Relaxed surfaces of IrMn2 (I4/mmm)

Miller indices refer to the conventional cell with roughly a = 2.7 Å, c = 11.1 Å. A slab's termination, or an adsorbate's site, needn't be the most stable one. Unless it was free, the lattice is the bulk crystal's, which may come from another functional.

A (103) slab (10 Ir and 20 Mn atoms), relaxed in r2SCAN:
30
Lattice="5.5636 0 0 1.3783 6.885 0 0 0 23.2698" pbc="T T F"
Mn 1.384 0.506 7.067
Mn 4.166 0.506 7.067
Mn 2.733 2.979 7.223
Mn 5.514 2.979 7.223
Ir 1.372 5.237 7.311
Ir 4.153 5.237 7.311
Ir 1.399 3.502 9.437
Ir 4.18 3.502 9.437
Mn 2.774 5.751 9.389
Mn 5.556 5.751 9.389
Mn 2.787 1.288 9.45
Mn 5.569 1.288 9.45
Ir 1.404 1.827 11.635
Ir 4.185 1.827 11.635
Mn 2.792 4.057 11.588
Mn 5.573 4.057 11.588
Mn 1.394 6.482 11.682
Mn 4.176 6.482 11.682
Ir 1.409 0.152 13.833
Ir 4.19 0.152 13.833
Mn 2.802 2.366 13.819
Mn 5.584 2.366 13.819
Mn 1.412 4.788 13.881
Mn 4.193 4.788 13.881
Mn 2.856 0.676 16.047
Mn 5.638 0.676 16.047
Ir 2.814 5.302 15.958
Ir 5.596 5.302 15.958
Mn 1.423 3.149 16.203
Mn 4.205 3.149 16.203

A (110) slab (6 Ir and 12 Mn atoms), relaxed in r2SCAN:
18
Lattice="3.94 0 0 -1.97 5.4764 0 0 0 24.1403" pbc="T T F"
Mn 1.97 1.692 7.112
Mn 0 3.785 7.112
Ir 0 0 7.241
Ir 1.97 0 9.129
Mn 0 1.743 9.112
Mn 1.97 3.734 9.112
Ir 0 0 11.081
Mn 1.97 1.742 11.091
Mn 0 3.735 11.091
Mn 0 1.741 13.049
Mn 1.97 3.735 13.049
Ir 1.97 0 13.059
Ir 0 0 15.011
Mn 1.97 1.743 15.028
Mn 0 3.734 15.028
Ir 1.97 0 16.899
Mn 0 1.692 17.029
Mn 1.97 3.784 17.029

A (316) slab (14 Ir and 28 Mn atoms), relaxed in r2SCAN:
42
Lattice="7.0216 0 0 2.6131 7.6218 0 0 0 24.6854" pbc="T T F"
Mn 5.695 2.231 7.193
Ir 6.544 4.66 7.336
Mn 7.153 7.197 7.255
Mn 0.336 0.168 7.872
Mn 1.942 5.138 8.01
Ir 1.048 2.634 8.095
Mn 4.618 5.759 8.55
Ir 2.702 0.646 8.74
Mn 3.56 3.122 8.839
Mn 5.179 0.979 9.588
Mn 6.186 3.592 9.594
Ir 7 6.105 9.597
Mn 0.816 1.506 10.368
Ir 1.635 4.032 10.395
Mn 2.461 6.503 10.364
Mn 5.096 7.065 11.058
Ir 3.29 1.938 11.164
Mn 4.098 4.45 11.196
Mn 6.738 4.964 11.934
Ir 7.552 7.453 11.938
Mn 5.749 2.34 11.973
Mn 1.376 2.855 12.713
Ir 2.186 5.363 12.747
Mn 0.387 0.231 12.751
Mn 3.027 0.745 13.49
Ir 3.834 3.257 13.521
Mn 4.642 5.752 13.626
Ir 5.49 1.163 14.29
Mn 6.309 3.689 14.317
Mn 7.277 6.314 14.321
Mn 0.938 1.603 15.091
Mn 1.947 4.216 15.098
Ir 2.739 6.711 15.088
Mn 3.565 2.073 15.847
Ir 4.423 4.549 15.945
Mn 5.12 7.058 16.135
Ir 6.077 2.562 16.59
Mn 5.184 0.057 16.675
Mn 6.789 5.027 16.814
Ir 0.582 0.535 17.349
Mn 2.587 5.62 17.431
Mn 1.429 2.965 17.493

A (219) slab (24 Ir and 48 Mn atoms), relaxed in r2SCAN:
72
Lattice="8.9638 0 0 -2.8919 10.8756 0 0 0 24.0005" pbc="T T F"
Mn 0.113 0.645 7.19
Mn 3.149 6.083 7.19
Mn 5.28 4.163 7.309
Mn -0.648 9.601 7.309
Ir 7.272 2.435 7.401
Ir 1.344 7.873 7.401
Mn 0.648 3.266 7.923
Mn 3.684 8.704 7.923
Mn 2.739 1.388 8.103
Mn 5.775 6.826 8.103
Ir -1.272 4.978 8.19
Ir 1.764 10.416 8.19
Mn 6.997 0.359 8.845
Mn 1.069 5.796 8.845
Ir 5.082 2.105 8.925
Ir -0.846 7.543 8.925
Mn 3.145 3.945 9.046
Mn 6.181 9.383 9.046
Mn 7.446 2.991 9.822
Ir 5.495 4.769 9.824
Mn 1.518 8.429 9.822
Ir -0.433 10.207 9.824
Mn 0.555 1.113 9.873
Mn 3.591 6.551 9.873
Mn 4.846 0.138 10.664
Ir 2.914 1.922 10.699
Mn -1.082 5.576 10.664
Ir 5.95 7.36 10.699
Mn 1.01 3.729 10.755
Mn 4.046 9.167 10.755
Mn 5.291 2.737 11.459
Mn -0.636 8.174 11.459
Mn 7.368 0.875 11.623
Ir 3.375 4.527 11.587
Mn 1.44 6.313 11.623
Ir -2.553 9.964 11.587
Ir 0.75 1.709 12.414
Mn 5.721 5.36 12.378
Ir 3.786 7.147 12.414
Mn -0.207 10.798 12.378
Mn 7.798 3.499 12.541
Mn 1.87 8.937 12.541
Mn 3.115 2.506 13.245
Mn 6.151 7.944 13.245
Mn 5.207 0.66 13.337
Ir 1.212 4.314 13.301
Mn -0.721 6.097 13.337
Ir 4.247 9.751 13.301
Mn 3.571 5.122 14.128
Mn -2.357 10.56 14.128
Ir 7.594 1.466 14.176
Mn 5.643 3.244 14.178
Ir 1.666 6.904 14.176
Mn -0.285 8.682 14.178
Mn 0.981 2.29 14.954
Mn 4.017 7.728 14.954
Ir -0.956 4.13 15.076
Ir 2.08 9.568 15.076
Mn 3.056 0.439 15.156
Mn 6.092 5.877 15.156
Ir 5.397 1.257 15.811
Ir -0.531 6.695 15.811
Mn 1.386 4.847 15.897
Mn 4.422 10.285 15.897
Mn 3.478 2.969 16.077
Mn 6.514 8.407 16.077
Ir 5.818 3.8 16.6
Ir -0.11 9.238 16.6
Mn 7.809 2.072 16.692
Mn 1.881 7.51 16.692
Mn 0.976 0.153 16.811
Mn 4.012 5.591 16.811

A (104) slab (22 Ir and 44 Mn atoms), relaxed in r2SCAN:
66
Lattice="5.5636 0 0 -0.0337 15.6135 0 0 0 24.6113" pbc="T T F"
Mn 0.013 2.873 7.197
Mn 2.795 2.873 7.197
Ir 1.381 5.035 7.575
Ir 4.163 5.035 7.575
Mn 0.012 7.167 7.559
Mn 2.793 7.167 7.559
Mn 1.336 9.518 8.099
Mn 4.118 9.518 8.099
Ir 2.753 11.711 8.519
Ir 5.535 11.711 8.519
Mn 1.376 13.859 8.568
Mn 4.158 13.859 8.568
Mn 2.733 0.615 9.085
Mn 5.515 0.615 9.085
Ir 1.39 2.812 9.383
Ir 4.172 2.812 9.383
Mn 2.761 5.048 9.694
Mn 5.543 5.048 9.694
Mn 1.386 7.455 10.059
Mn 4.168 7.455 10.059
Ir -0.004 9.649 10.358
Ir 2.778 9.649 10.358
Mn 1.371 11.884 10.647
Mn 4.153 11.884 10.647
Mn -0.02 14.277 11.04
Mn 2.761 14.277 11.04
Ir 1.395 0.871 11.345
Ir 4.177 0.871 11.345
Mn 0.007 3.085 11.597
Mn 2.788 3.085 11.597
Mn 1.392 5.471 12.049
Mn 4.174 5.471 12.049
Ir 0 7.683 12.306
Ir 2.782 7.683 12.306
Mn 1.39 9.896 12.562
Mn 4.172 9.896 12.562
Mn -0.007 12.282 13.014
Mn 2.775 12.282 13.014
Ir 1.387 14.496 13.266
Ir 4.169 14.496 13.266
Mn 0.02 1.09 13.571
Mn 2.802 1.09 13.571
Mn 1.411 3.483 13.964
Mn 4.193 3.483 13.964
Ir 0.004 5.718 14.254
Ir 2.785 5.718 14.254
Mn 1.395 7.912 14.552
Mn 4.177 7.912 14.552
Mn 0.02 10.318 14.917
Mn 2.802 10.318 14.917
Ir 1.391 12.555 15.229
Ir 4.173 12.555 15.229
Mn 0.048 14.752 15.527
Mn 2.83 14.752 15.527
Mn 1.406 1.508 16.043
Mn 4.187 1.508 16.043
Ir 0.029 3.656 16.092
Ir 2.811 3.656 16.092
Mn 1.446 5.849 16.512
Mn 4.227 5.849 16.512
Ir 1.401 10.332 17.036
Ir 4.183 10.332 17.036
Mn -0.012 8.2 17.052
Mn 2.77 8.2 17.052
Mn -0.013 12.494 17.414
Mn 2.769 12.494 17.414

A (102) slab (18 Ir and 36 Mn atoms), relaxed in r2SCAN:
54
Lattice="5.5636 0 0 -0.0169 12.2849 0 0 0 25.1414" pbc="T T F"
Mn 2.668 6.445 7.237
Mn 5.449 6.445 7.237
Ir 1.363 4.329 7.716
Ir 4.145 4.329 7.716
Mn 2.732 2.091 8.035
Mn 5.514 2.091 8.035
Mn 1.389 11.891 8.312
Mn 4.171 11.891 8.312
Ir 0.013 9.782 8.885
Ir 2.795 9.782 8.885
Mn 1.396 7.606 9.3
Mn 4.178 7.606 9.3
Mn 2.771 5.187 9.682
Mn 5.552 5.187 9.682
Ir 1.4 2.992 10.123
Ir 4.182 2.992 10.123
Mn 0.013 0.81 10.514
Mn 2.794 0.81 10.514
Mn 1.402 10.682 10.836
Mn 4.183 10.682 10.836
Ir 0.017 8.492 11.346
Ir 2.799 8.492 11.346
Mn 1.404 6.312 11.785
Mn 4.185 6.312 11.785
Mn 0.017 3.923 12.15
Mn 2.799 3.923 12.15
Ir 1.412 1.733 12.571
Ir 4.194 1.733 12.571
Mn 0.009 11.828 12.991
Mn 2.79 11.828 12.991
Mn 1.404 9.439 13.356
Mn 4.185 9.439 13.356
Ir 0.008 7.259 13.795
Ir 2.79 7.259 13.795
Mn 1.406 5.069 14.305
Mn 4.187 5.069 14.305
Mn 0.03 2.656 14.627
Mn 2.811 2.656 14.627
Ir 1.424 0.474 15.018
Ir 4.206 0.474 15.018
Mn 0.036 10.564 15.46
Mn 2.818 10.564 15.46
Mn 1.411 8.145 15.842
Mn 4.193 8.145 15.842
Ir 0.012 5.969 16.256
Ir 2.794 5.969 16.256
Mn 1.418 3.861 16.83
Mn 4.2 3.861 16.83
Mn 0.092 1.375 17.106
Mn 2.873 1.375 17.106
Ir 1.444 11.422 17.426
Ir 4.226 11.422 17.426
Mn 0.139 9.306 17.904
Mn 2.921 9.306 17.904

A (101) slab (8 Ir and 16 Mn atoms), relaxed in r2SCAN:
24
Lattice="5.5636 0 0 -1.3951 5.6503 0 0 0 24.2463" pbc="T T F"
Mn 1.299 1.347 7.239
Mn 4.081 1.347 7.239
Ir 1.401 4.999 8.123
Ir 4.183 4.999 8.123
Mn 0.005 2.962 8.988
Mn 2.787 2.962 8.988
Mn 1.407 0.653 9.842
Mn 4.188 0.653 9.842
Ir 1.41 4.274 10.798
Ir 4.191 4.274 10.798
Mn 0.016 2.235 11.681
Mn 2.798 2.235 11.681
Mn 0.017 5.642 12.565
Mn 2.799 5.642 12.565
Ir 1.406 3.603 13.448
Ir 4.188 3.603 13.448
Mn 0.022 1.573 14.405
Mn 2.804 1.573 14.405
Mn 0.029 4.915 15.258
Mn 2.811 4.915 15.258
Ir 1.415 2.878 16.123
Ir 4.196 2.878 16.123
Mn 0.13 0.879 17.007
Mn 2.912 0.879 17.007

A (318) slab (16 Ir and 32 Mn atoms, net moment 0.6 μB), relaxed in r2SCAN with the first 18 atoms held:
48
Lattice="7.0216 0 0 -3.2896 8.15 0 0 0 25.9663" pbc="T T F"
Ir 1.521 3.448 10.863
Mn 3.98 2.547 11.065
Mn -0.392 1.724 11.401
Ir 2.067 0.823 11.603
Mn 1.236 8.072 11.806
Mn 3.886 7.248 12.141
Ir -0.676 6.348 12.344
Mn 1.782 5.447 12.547
Mn 4.432 4.623 12.882
Ir -0.13 3.722 13.084
Mn 2.328 2.822 13.287
Mn 4.978 1.998 13.622
Ir 0.416 1.097 13.825
Mn 2.874 0.196 14.028
Mn 2.235 7.523 14.363
Ir -2.328 6.622 14.566
Mn 0.131 5.721 14.768
Mn 2.781 4.897 15.103
Ir 5.447 0.178 7.341
Mn -2.495 7.512 7.342
Mn 0.186 6.733 7.702
Mn -1.953 4.862 8.031
Ir 2.681 5.823 8.01
Mn 0.744 4.106 8.378
Ir 3.216 3.221 8.721
Mn 5.63 2.271 8.789
Mn 1.266 1.485 9.121
Ir 3.721 0.592 9.374
Mn 2.896 7.811 9.632
Mn -1.463 6.995 9.907
Ir 0.968 6.066 10.16
Mn 3.45 5.174 10.347
Mn -0.933 4.343 10.64
Ir 5.254 4.006 15.291
Mn 0.669 3.101 15.531
Mn 3.305 2.272 15.806
Ir 5.786 1.372 16.031
Mn 1.211 0.454 16.288
Mn 0.637 7.795 16.617
Ir 3.047 6.843 16.778
Mn -1.502 5.968 17.034
Ir 3.531 4.238 17.439
Mn 1.14 5.246 17.451
Mn -0.979 3.362 17.778
Ir 4.068 1.671 18.16
Mn 1.666 2.59 18.158
Mn 6.447 0.636 18.458
Mn -0.915 8.069 18.803

A (318) slab (16 Ir and 32 Mn atoms), relaxed in r2SCAN:
48
Lattice="7.0216 0 0 -3.2896 8.15 0 0 0 25.8338" pbc="T T F"
Mn 1.491 1.624 7.192
Ir 3.806 0.471 7.519
Mn 2.93 7.763 7.481
Mn -1.446 7.021 7.852
Mn 3.429 5.146 8.229
Ir 1.054 6.112 8.227
Mn -0.921 4.397 8.573
Ir 1.55 3.532 8.879
Mn 3.947 2.548 8.964
Mn -0.403 1.757 9.274
Ir 2.065 0.831 9.612
Mn 1.265 8.09 9.856
Mn 3.902 7.251 10.102
Ir -0.681 6.348 10.352
Mn 1.789 5.476 10.587
Mn 4.433 4.619 10.836
Ir -0.146 3.711 11.056
Mn 2.325 2.828 11.264
Mn 4.979 2.004 11.609
Ir 0.402 1.095 11.786
Mn 2.868 0.204 12.021
Mn 2.24 7.527 12.374
Ir -2.327 6.617 12.54
Mn 0.126 5.721 12.749
Mn 2.785 4.898 13.085
Ir 5.239 4.002 13.293
Mn 0.671 3.092 13.46
Mn 3.333 2.265 13.813
Ir 5.799 1.373 14.048
Mn 1.222 0.464 14.225
Mn 0.587 7.791 14.569
Ir 3.057 6.907 14.778
Mn -1.522 6 14.998
Mn 1.123 5.143 15.247
Ir 3.593 4.271 15.482
Mn -0.99 3.368 15.732
Mn 1.647 2.528 15.978
Ir 4.137 1.637 16.222
Mn 6.604 0.712 16.56
Mn -1.035 8.07 16.869
Ir 1.362 7.086 16.954
Mn 3.832 6.222 17.261
Ir 1.858 4.507 17.606
Mn -0.517 5.472 17.605
Mn 4.357 3.598 17.982
Ir 2.395 1.998 18.314
Mn -0.018 2.856 18.353
Mn 4.71 0.844 18.642
